Relaxed structures: Pm-3m YMg(100) on R-3m Bi(0001)

6 cells of YMg(100) on 5 of Bi(0001), with [001] along [10-10]; the film is strained by +3.0% and −0.9% in the plane and −1.2% along its normal. The learned potential PET-MAD placed the film on the substrate, for up to three pairs of terminations. DFT then relaxed up to 6 Å on each side of the interface, with the rest of the substrate held and the rest of the film rigid, and the same atoms of each slab alone.

The interface (30 Bi, 24 Mg and 24 Y atoms), relaxed in r2SCAN+rVV10:
78
Lattice="0 7.8353 0 -11.3092 -3.9176 0 0 0 38.4" pbc="T T F"
Bi -6.792 -1.302 6.705
Bi -9.053 2.616 6.705
Bi -4.53 2.616 6.705
Bi -0.006 2.616 6.705
Bi -2.268 6.534 6.705
Bi -9.055 0.007 8.305
Bi -4.531 0.007 8.305
Bi -0.007 0.007 8.305
Bi -6.793 3.924 8.305
Bi -2.269 3.924 8.305
Bi -9.05 -2.613 10.852
Bi -6.788 1.305 10.852
Bi -2.265 1.305 10.852
Bi -4.527 5.223 10.852
Bi -0.003 5.223 10.852
Bi -0.003 2.498 12.45
Bi -6.789 -1.318 12.504
Bi -9.032 2.623 12.459
Bi -4.525 2.62 12.496
Bi -2.262 6.541 12.459
Bi -10.672 0.626 14.797
Bi -11.252 3.886 14.799
Bi -2.454 4.088 15.025
Bi -6.964 3.724 15.116
Bi -9.223 -2.021 16.076
Bi -2.304 1.331 16.302
Bi -5.448 5.791 16.688
Bi -5.693 1.612 16.991
Bi -9.232 1.709 17.262
Bi -1.818 5.78 17.481
Y -11.3 -0.443 18.15
Y -11.138 3.966 18.178
Y -7.453 3.9 18.381
Y -3.745 3.616 18.463
Y -7.556 -0.44 18.571
Y -3.862 -0.197 18.648
Mg -9.49 1.705 20.322
Mg -1.814 1.706 20.441
Mg -5.771 1.771 20.377
Mg -1.834 5.563 20.438
Mg -9.494 -2.243 20.493
Mg -5.622 5.543 20.512
Y -11.304 -0.295 22.292
Y -7.548 -0.274 22.256
Y -3.805 -0.24 22.26
Y -7.591 3.649 22.257
Y -3.778 3.592 22.258
Y -0.036 7.553 22.284
Mg -9.45 -2.242 24.142
Mg -9.45 1.676 24.142
Mg -5.68 1.676 24.142
Mg -1.91 1.676 24.142
Mg -5.68 5.594 24.142
Mg -1.91 5.594 24.142
Y -7.565 -0.283 26.021
Y -3.795 -0.283 26.021
Y -7.565 3.635 26.021
Y -3.795 3.635 26.021
Y -0.025 3.635 26.021
Y -0.025 7.553 26.021
Mg -9.448 -2.242 27.867
Mg -9.448 1.676 27.867
Mg -5.679 1.676 27.867
Mg -1.909 1.676 27.867
Mg -5.679 5.593 27.867
Mg -1.909 5.593 27.867
Y -7.567 -0.283 29.754
Y -3.797 -0.283 29.754
Y -7.567 3.634 29.754
Y -3.797 3.634 29.754
Y -0.028 3.634 29.754
Y -0.028 7.552 29.754
Mg -9.45 -2.243 31.665
Mg -9.45 1.675 31.665
Mg -5.68 1.675 31.665
Mg -1.911 1.675 31.665
Mg -5.68 5.593 31.665
Mg -1.911 5.593 31.665

The strained slab of Pm-3m YMg(100) alone (24 Mg and 24 Y atoms), relaxed in r2SCAN+rVV10:
48
Lattice="0 7.8353 0 -11.3092 -3.9176 0 0 0 26.88" pbc="T T F"
Y -11.3 -0.279 6.888
Y -7.53 -0.279 6.888
Y -3.76 -0.279 6.888
Y -11.3 3.638 6.888
Y -7.53 3.638 6.888
Y -3.76 3.639 6.888
Mg -9.415 -2.238 8.671
Mg -9.415 1.679 8.671
Mg -5.645 1.679 8.671
Mg -1.875 1.679 8.671
Mg -5.645 5.597 8.671
Mg -1.875 5.597 8.671
Y -11.3 -0.28 10.544
Y -7.53 -0.28 10.544
Y -3.76 -0.28 10.544
Y -11.3 3.638 10.544
Y -7.53 3.638 10.544
Y -3.76 3.638 10.544
Mg -9.414 -2.239 12.447
Mg -9.414 1.679 12.447
Mg -5.644 1.679 12.447
Mg -1.875 1.679 12.447
Mg -5.644 5.596 12.447
Mg -1.875 5.596 12.447
Y -11.299 -0.28 14.325
Y -7.529 -0.28 14.325
Y -3.759 -0.28 14.325
Y -11.299 3.637 14.325
Y -7.529 3.637 14.325
Y -3.759 3.637 14.325
Mg -9.413 -2.24 16.171
Mg -9.413 1.678 16.171
Mg -5.643 1.678 16.171
Mg -1.873 1.678 16.171
Mg -5.643 5.596 16.171
Mg -1.873 5.596 16.171
Y -11.301 -0.281 18.058
Y -7.532 -0.281 18.058
Y -3.762 -0.281 18.058
Y -11.301 3.637 18.058
Y -7.532 3.637 18.058
Y -3.762 3.637 18.058
Mg -9.415 -2.24 19.97
Mg -9.415 1.677 19.97
Mg -5.645 1.677 19.97
Mg -1.875 1.677 19.97
Mg -5.645 5.595 19.97
Mg -1.875 5.595 19.97

The interface (30 Bi, 24 Mg and 24 Y atoms), relaxed in r2SCAN+rVV10:
78
Lattice="0 7.8353 0 -11.3092 -3.9176 0 0 0 38.4" pbc="T T F"
Bi -6.792 -1.302 6.884
Bi -9.053 2.616 6.884
Bi -4.53 2.616 6.884
Bi -0.006 2.616 6.884
Bi -2.268 6.534 6.884
Bi -9.055 0.007 8.485
Bi -4.531 0.007 8.485
Bi -0.007 0.007 8.485
Bi -6.793 3.924 8.485
Bi -2.269 3.924 8.485
Bi -9.05 -2.613 11.031
Bi -6.788 1.305 11.031
Bi -2.265 1.305 11.031
Bi -4.527 5.223 11.031
Bi -0.003 5.223 11.031
Bi -11.302 -1.318 12.621
Bi -6.791 -1.317 12.599
Bi -9.056 2.617 12.667
Bi -4.556 2.628 12.693
Bi -2.243 6.56 12.721
Bi -9.049 -0.244 14.996
Bi -2.004 3.416 15.191
Bi -4.979 -0.758 15.263
Bi -6.076 4.16 15.339
Bi -0.915 0.472 15.365
Bi -9.143 -3.122 15.896
Bi -11.07 1.269 16.786
Bi -7.316 1.295 17.039
Bi -3.768 1.611 17.143
Bi -3.235 5.514 17.317
Mg -9.209 -0.896 18.258
Mg -5.643 -0.83 18.341
Mg -1.331 -0.193 18.282
Mg -1.319 3.013 18.261
Mg -5.674 3.735 18.29
Mg -9.2 3.463 18.532
Y -11.095 1.315 20.219
Y -7.285 1.346 20.293
Y -3.483 1.442 20.323
Y -3.569 5.342 20.39
Y -11.021 -2.526 20.607
Y -7.347 -2.527 20.607
Mg -9.193 -0.469 22.309
Mg -5.394 -0.515 22.258
Mg -9.2 3.221 22.262
Mg -5.404 3.302 22.266
Mg -1.66 3.394 22.267
Mg -1.645 7.225 22.255
Y -11.072 -2.529 24.109
Y -7.303 -2.529 24.109
Y -11.072 1.389 24.109
Y -7.303 1.389 24.109
Y -3.533 1.389 24.109
Y -3.533 5.307 24.109
Mg -9.188 -0.57 25.988
Mg -5.418 -0.57 25.988
Mg -1.648 -0.57 25.988
Mg -9.188 3.348 25.988
Mg -5.418 3.348 25.988
Mg -1.648 3.348 25.988
Y -11.077 -2.526 27.857
Y -7.307 -2.526 27.857
Y -11.077 1.391 27.857
Y -7.307 1.391 27.857
Y -3.538 1.391 27.857
Y -3.538 5.309 27.857
Mg -9.188 -0.567 29.728
Mg -5.418 -0.567 29.728
Mg -1.649 -0.567 29.728
Mg -9.188 3.351 29.728
Mg -5.418 3.351 29.728
Mg -1.649 3.351 29.728
Y -11.075 -2.527 31.524
Y -7.306 -2.527 31.524
Y -11.075 1.391 31.524
Y -7.306 1.391 31.524
Y -3.536 1.391 31.524
Y -3.536 5.308 31.524

The strained slab of Pm-3m YMg(100) alone (24 Mg and 24 Y atoms), relaxed in r2SCAN+rVV10:
48
Lattice="0 7.8353 0 -11.3092 -3.9176 0 0 0 26.88" pbc="T T F"
Mg -9.18 -0.615 6.855
Mg -5.41 -0.615 6.855
Mg -9.18 3.303 6.855
Mg -5.41 3.303 6.855
Mg -1.641 3.303 6.855
Mg -1.641 7.22 6.855
Y -11.065 -2.574 8.812
Y -11.065 1.344 8.812
Y -7.295 1.344 8.812
Y -3.526 1.344 8.812
Y -7.295 5.262 8.812
Y -3.526 5.262 8.812
Mg -9.18 -0.615 10.706
Mg -5.41 -0.615 10.706
Mg -9.18 3.303 10.706
Mg -5.41 3.303 10.706
Mg -1.641 3.303 10.706
Mg -1.641 7.22 10.706
Y -11.065 -2.574 12.555
Y -11.065 1.344 12.555
Y -7.295 1.344 12.555
Y -3.526 1.344 12.555
Y -7.295 5.262 12.555
Y -3.526 5.262 12.555
Mg -9.18 -0.615 14.434
Mg -5.41 -0.615 14.434
Mg -9.18 3.303 14.434
Mg -5.41 3.303 14.434
Mg -1.641 3.303 14.434
Mg -1.641 7.221 14.434
Y -11.07 -2.571 16.303
Y -11.07 1.346 16.303
Y -7.3 1.346 16.303
Y -3.53 1.346 16.303
Y -7.3 5.264 16.303
Y -3.53 5.264 16.303
Mg -9.181 -0.612 18.174
Mg -5.411 -0.612 18.174
Mg -9.181 3.306 18.174
Mg -5.411 3.306 18.174
Mg -1.641 3.306 18.174
Mg -1.641 7.223 18.174
Y -11.068 -2.572 19.97
Y -11.068 1.346 19.97
Y -7.298 1.346 19.97
Y -3.528 1.346 19.97
Y -7.298 5.263 19.97
Y -3.528 5.263 19.97
